Relaxed surfaces of Mn3Fe3Ga2 (Pmmm)

Miller indices refer to the conventional cell with roughly a = 3.4 Å, b = 3.7 Å, c = 7.6 Å. A slab's termination, or an adsorbate's site, needn't be the most stable one. Unless it was free, the lattice is the bulk crystal's, which may come from another functional.

A (112) slab (24 Fe, 16 Ga and 24 Mn atoms), relaxed in RPBE with the first 32 atoms held:
64
Lattice="5.1691 0 0 -0.4111 18.7878 0 0 0 20.7975" pbc="T T F"
Ga 1.438 2.735 5.71
Ga 1.232 12.129 5.71
Ga 3.94 7.439 5.832
Mn 1.351 7.512 5.796
Ga 3.735 16.833 5.832
Mn 1.146 16.906 5.796
Mn 4.034 2.818 5.858
Mn 2.682 5.111 5.941
Mn 3.829 12.212 5.858
Mn 2.477 14.504 5.941
Fe 0.197 0.49 6.037
Fe 2.817 0.52 6.018
Fe 0.181 5.146 6.015
Fe -0.009 9.884 6.037
Fe 2.612 9.914 6.018
Fe -0.024 14.54 6.015
Mn 3.825 8.938 8.047
Mn 3.62 18.332 8.047
Fe 0.103 1.883 8.053
Fe 2.687 1.864 8.066
Mn 1.344 4.219 8.062
Ga 3.928 4.178 8.088
Mn 0 6.519 8.093
Fe 2.585 6.555 8.07
Ga 1.241 8.883 8.083
Fe -0.103 11.277 8.053
Fe 2.482 11.258 8.066
Mn 1.138 13.612 8.062
Ga 3.723 13.572 8.088
Mn -0.206 15.913 8.093
Fe 2.379 15.949 8.07
Ga 1.035 18.277 8.083
Ga 3.937 0.936 10.216
Fe -0.005 3.278 10.223
Fe 2.592 3.307 10.211
Ga 1.222 5.606 10.205
Mn 3.807 5.694 10.23
Mn 2.489 7.932 10.24
Fe -0.112 7.986 10.198
Ga 3.731 10.33 10.216
Fe -0.211 12.672 10.223
Fe 2.387 12.701 10.211
Ga 1.017 15 10.205
Mn 3.601 15.088 10.23
Mn 2.284 17.326 10.24
Fe -0.318 17.38 10.198
Mn 1.359 0.954 10.265
Mn 1.153 10.348 10.265
Fe 2.464 4.699 12.244
Fe 5.006 4.708 12.242
Fe 2.258 14.093 12.244
Fe 4.801 14.101 12.242
Fe 2.385 9.355 12.278
Fe 2.18 18.748 12.278
Mn 1.099 7.073 12.357
Mn 4.931 9.322 12.395
Mn 0.893 16.467 12.357
Mn 4.725 18.716 12.395
Ga 1.217 2.401 12.522
Mn 3.784 2.373 12.452
Ga 1.011 11.795 12.522
Mn 3.579 11.767 12.452
Ga 3.682 7.007 12.598
Ga 3.477 16.401 12.598

A (112) slab with H added as an adsorbate (24 Fe, 16 Ga, 1 H and 24 Mn atoms, net moment 0.8 μB), relaxed in RPBE with the first 32 atoms held:
65
Lattice="5.1691 0 0 -0.4111 18.7878 0 0 0 20.7975" pbc="T T F"
Ga 1.438 2.735 5.71
Ga 1.232 12.129 5.71
Ga 3.94 7.439 5.832
Mn 1.351 7.512 5.796
Ga 3.735 16.833 5.832
Mn 1.146 16.906 5.796
Mn 4.034 2.818 5.858
Mn 2.682 5.111 5.941
Mn 3.829 12.212 5.858
Mn 2.477 14.504 5.941
Fe 0.197 0.49 6.037
Fe 2.817 0.52 6.018
Fe 0.181 5.146 6.015
Fe -0.009 9.884 6.037
Fe 2.612 9.914 6.018
Fe -0.024 14.54 6.015
Mn 3.825 8.938 8.047
Mn 3.62 18.332 8.047
Fe 0.103 1.883 8.053
Fe 2.687 1.864 8.066
Mn 1.344 4.219 8.062
Ga 3.928 4.178 8.088
Mn 0 6.519 8.093
Fe 2.585 6.555 8.07
Ga 1.241 8.883 8.083
Fe -0.103 11.277 8.053
Fe 2.482 11.258 8.066
Mn 1.138 13.612 8.062
Ga 3.723 13.572 8.088
Mn -0.206 15.913 8.093
Fe 2.379 15.949 8.07
Ga 1.035 18.277 8.083
Ga 3.933 0.932 10.205
Fe -0.006 3.278 10.218
Fe 2.596 3.309 10.206
Ga 1.22 5.601 10.206
Mn 3.805 5.694 10.236
Mn 2.487 7.93 10.241
Fe -0.113 7.987 10.198
Ga 3.73 10.329 10.218
Fe -0.207 12.673 10.22
Fe 2.39 12.701 10.21
Ga 1.024 14.999 10.204
Mn 3.608 15.089 10.229
Mn 2.29 17.331 10.248
Fe -0.313 17.38 10.201
Mn 1.356 0.951 10.275
Mn 1.151 10.35 10.27
Fe 2.463 4.696 12.24
Fe 4.991 4.7 12.244
Fe 2.265 14.099 12.242
Fe 4.807 14.104 12.242
Fe 2.387 9.357 12.282
Mn 0.893 16.491 12.338
Fe 2.199 18.764 12.333
Mn 3.778 2.35 12.418
Mn 1.093 7.074 12.352
Mn 4.932 9.325 12.402
Mn 3.583 11.772 12.443
Mn 4.708 18.718 12.383
Ga 1.212 2.417 12.489
Ga 1.016 11.801 12.527
Ga 3.677 7.005 12.601
Ga 3.479 16.396 12.593
H 3.793 0.753 13.38

A (112) slab with H added as an adsorbate (24 Fe, 16 Ga, 1 H and 24 Mn atoms, net moment 0.2 μB), relaxed in RPBE with the first 32 atoms held:
65
Lattice="5.1691 0 0 -0.4111 18.7878 0 0 0 20.7975" pbc="T T F"
Ga 3.691 6.997 5.72
Ga 3.486 16.391 5.72
Ga 1.227 2.382 5.788
Mn 3.794 2.371 5.839
Ga 1.022 11.776 5.788
Mn 3.589 11.764 5.839
Mn 1.108 7.07 5.908
Mn 4.939 9.323 5.898
Mn 0.903 16.464 5.908
Mn 4.733 18.717 5.898
Fe 2.483 4.687 6.035
Fe 5.026 4.695 6.039
Fe 2.379 9.362 6.022
Fe 2.277 14.081 6.035
Fe 4.821 14.089 6.039
Fe 2.174 18.756 6.022
Mn 2.482 7.939 8.047
Mn 2.276 17.333 8.047
Ga 3.928 0.909 8.057
Mn 1.344 0.964 8.093
Fe 0 3.284 8.075
Fe 2.585 3.303 8.087
Ga 1.241 5.598 8.052
Mn 3.825 5.638 8.079
Fe -0.103 7.975 8.071
Ga 3.723 10.303 8.057
Mn 1.138 10.358 8.093
Fe -0.206 12.678 8.075
Fe 2.379 12.697 8.087
Ga 1.035 14.992 8.052
Mn 3.62 15.032 8.079
Fe -0.308 17.369 8.071
Fe 0.106 1.883 10.22
Fe 2.672 1.866 10.226
Ga 3.937 4.17 10.194
Mn -0.013 6.53 10.199
Fe 2.574 6.556 10.227
Ga 1.247 8.864 10.191
Fe -0.089 11.272 10.228
Fe 2.476 11.257 10.231
Ga 3.736 13.561 10.185
Mn -0.224 15.925 10.201
Fe 2.369 15.951 10.224
Ga 1.043 18.256 10.198
Mn 3.626 18.313 10.247
Mn 1.354 4.178 10.271
Mn 3.829 8.93 10.267
Mn 1.152 13.563 10.261
Fe 0.206 0.48 12.239
Fe 2.821 0.507 12.27
Fe 0.192 5.145 12.28
Fe 0.021 9.865 12.285
Fe 2.568 9.898 12.305
Fe -0.017 14.538 12.269
Mn 2.494 14.499 12.34
Mn 4.035 2.806 12.424
Mn 2.681 5.101 12.351
Mn 3.832 12.194 12.402
Ga 3.935 7.418 12.453
Mn 1.347 7.518 12.49
Ga 3.735 16.831 12.469
Mn 1.146 16.895 12.5
Ga 1.438 2.716 12.603
Ga 1.234 12.128 12.59
H 1.287 9.185 13.336

A (112) slab (24 Fe, 16 Ga and 24 Mn atoms), relaxed in RPBE with the first 32 atoms held:
64
Lattice="5.1691 0 0 -0.4111 18.7878 0 0 0 20.7975" pbc="T T F"
Ga 3.691 6.997 5.72
Ga 3.486 16.391 5.72
Ga 1.227 2.382 5.788
Mn 3.794 2.371 5.839
Ga 1.022 11.776 5.788
Mn 3.589 11.764 5.839
Mn 1.108 7.07 5.908
Mn 4.939 9.323 5.898
Mn 0.903 16.464 5.908
Mn 4.733 18.717 5.898
Fe 2.483 4.687 6.035
Fe 5.026 4.695 6.039
Fe 2.379 9.362 6.022
Fe 2.277 14.081 6.035
Fe 4.821 14.089 6.039
Fe 2.174 18.756 6.022
Mn 2.482 7.939 8.047
Mn 2.276 17.333 8.047
Ga 3.928 0.909 8.057
Mn 1.344 0.964 8.093
Fe 0 3.284 8.075
Fe 2.585 3.303 8.087
Ga 1.241 5.598 8.052
Mn 3.825 5.638 8.079
Fe -0.103 7.975 8.071
Ga 3.723 10.303 8.057
Mn 1.138 10.358 8.093
Fe -0.206 12.678 8.075
Fe 2.379 12.697 8.087
Ga 1.035 14.992 8.052
Mn 3.62 15.032 8.079
Fe -0.308 17.369 8.071
Fe 0.109 1.882 10.22
Fe 2.674 1.866 10.227
Ga 3.94 4.168 10.194
Mn -0.015 6.532 10.202
Fe 2.578 6.557 10.226
Ga 1.251 8.864 10.198
Mn 3.833 8.92 10.249
Fe -0.096 11.276 10.22
Fe 2.469 11.26 10.227
Ga 3.734 13.562 10.194
Mn -0.22 15.926 10.202
Fe 2.373 15.95 10.226
Ga 1.046 18.258 10.198
Mn 3.628 18.314 10.249
Mn 1.357 4.176 10.27
Mn 1.152 13.57 10.269
Fe 0.21 0.481 12.242
Fe 0.003 9.874 12.242
Fe 2.826 0.509 12.274
Fe 0.189 5.14 12.277
Fe 2.619 9.903 12.273
Fe -0.016 14.534 12.276
Mn 4.04 2.809 12.423
Mn 2.693 5.104 12.352
Mn 3.834 12.203 12.423
Mn 2.488 14.498 12.351
Ga 3.943 7.435 12.471
Mn 1.354 7.503 12.498
Ga 3.738 16.829 12.471
Mn 1.149 16.897 12.498
Ga 1.443 2.718 12.605
Ga 1.237 12.112 12.604
